Relaxed structures from a DFT study of a free-standing (0001) film of 4 cation layers cut from wurtzite (P63mc) GaN; 2×2 cell, with 3 × (OH⁻ added on the positive face and H⁺ added on the negative face) per 35 Å² cell

They can include metastable forms, forms that only their symmetry keeps from distorting, and reference structures, such as a clean host or a free molecule. Many lattices were held, and may come from another functional. Learned potentials proposed many of the starting structures, and made any amorphous part.

A film (16 Ga, 6 H, 16 N and 3 O atoms), relaxed in r2SCAN+rVV10:
41
Lattice="6.3693 0 0 3.1847 5.516 0 0 0 25.7" pbc="T T F"
H 3.185 1.877 7.021
H 4.761 4.605 7.013
H 7.97 4.611 7.038
N 3.181 1.857 8.041
N 6.365 1.865 7.986
N 4.775 4.62 8.033
N 7.956 4.621 8.058
Ga 1.522 0.976 8.62
Ga 4.839 0.985 8.633
Ga 6.358 3.626 8.634
Ga 3.188 3.697 8.67
N 1.593 0.929 10.577
N 4.765 0.949 10.592
N 3.191 3.693 10.589
N 6.351 3.714 10.594
Ga 6.38 1.861 11.222
Ga 7.957 4.621 11.204
Ga 3.162 1.847 11.253
Ga 4.769 4.635 11.276
N 7.979 4.611 13.127
N 3.149 1.848 13.196
N 6.396 1.869 13.17
N 4.753 4.632 13.252
Ga 4.781 0.936 13.73
Ga 6.388 3.72 13.741
Ga 3.155 3.678 13.85
Ga 1.576 0.95 13.98
N 4.83 0.936 15.596
O 6.519 3.748 15.624
O 3.006 3.604 15.728
N 1.532 1.018 15.985
Ga 6.239 1.996 16.345
Ga 3.354 1.723 16.594
Ga 7.983 4.787 16.552
Ga 4.852 4.767 17.058
N 4.884 2.796 17.575
O 6.511 5.484 17.689
N 3.046 4.985 18.022
H 6.006 0.301 18.567
H 4.978 2.715 18.587
H 2.97 4.217 18.687

A film (16 Ga, 6 H, 16 N and 3 O atoms), relaxed in r2SCAN+rVV10:
41
Lattice="6.3693 0 0 3.1847 5.516 0 0 0 25.7" pbc="T T F"
H 3.196 1.843 6.994
H 4.768 4.583 6.987
H 7.978 4.593 6.995
N 3.191 1.829 8.014
N 6.376 1.835 7.966
N 4.783 4.593 8.007
N 7.963 4.596 8.016
Ga 1.535 0.949 8.598
Ga 4.848 0.954 8.607
Ga 6.372 3.602 8.599
Ga 3.189 3.672 8.634
N 1.612 0.9 10.555
N 4.778 0.913 10.568
N 3.188 3.669 10.553
N 6.369 3.691 10.556
Ga 3.186 1.828 11.217
Ga 6.391 1.841 11.175
Ga 4.777 4.59 11.227
Ga 7.963 4.591 11.212
N 6.416 1.853 13.112
N 3.189 1.835 13.165
N 4.748 4.571 13.182
N 7.976 4.586 13.156
Ga 4.826 0.933 13.72
Ga 1.599 0.901 13.81
Ga 6.37 3.679 13.794
Ga 3.159 3.65 13.88
N 4.897 0.971 15.613
N 6.355 3.708 15.727
N 1.611 0.87 15.76
N 3.098 3.612 15.919
Ga 3.258 1.672 16.383
Ga 6.436 1.879 16.365
Ga 4.739 4.552 16.437
Ga 7.863 4.717 16.382
O 3.81 0.356 17.787
O 6.471 2.199 18.167
O 4.748 4.596 18.281
H 6.231 5.449 18.266
H 5.095 3.747 18.606
H 6.537 1.408 18.713

A film (16 Ga, 6 H, 16 N and 3 O atoms), relaxed in r2SCAN+rVV10:
41
Lattice="6.3693 0 0 3.1847 5.516 0 0 0 25.7" pbc="T T F"
H 3.18 1.856 6.99
H 4.758 4.591 6.983
H 7.964 4.596 7.006
N 3.177 1.839 8.01
N 6.362 1.847 7.956
N 4.772 4.604 8.002
N 7.952 4.604 8.026
Ga 1.519 0.96 8.592
Ga 4.835 0.968 8.603
Ga 6.355 3.609 8.603
Ga 3.185 3.679 8.636
N 1.588 0.912 10.548
N 4.761 0.93 10.561
N 3.187 3.674 10.554
N 6.346 3.697 10.562
Ga 3.159 1.829 11.223
Ga 6.375 1.845 11.191
Ga 4.763 4.616 11.243
Ga 7.954 4.601 11.171
N 6.39 1.856 13.137
N 7.979 4.59 13.094
N 3.148 1.826 13.166
N 4.743 4.61 13.218
Ga 4.78 0.914 13.696
Ga 6.383 3.71 13.707
Ga 3.149 3.653 13.823
Ga 1.57 0.929 13.944
N 4.833 0.895 15.564
O 6.517 3.759 15.592
O 2.991 3.56 15.709
N 1.526 0.989 15.93
Ga 6.232 1.993 16.265
Ga 3.362 1.711 16.549
Ga 8.018 4.765 16.555
Ga 4.871 4.709 17.02
O 4.915 2.784 17.457
N 6.523 5.494 17.714
N 3.125 4.917 18.006
H 6.162 0.243 18.56
H 3.086 4.143 18.668
H 6.684 5.489 18.717
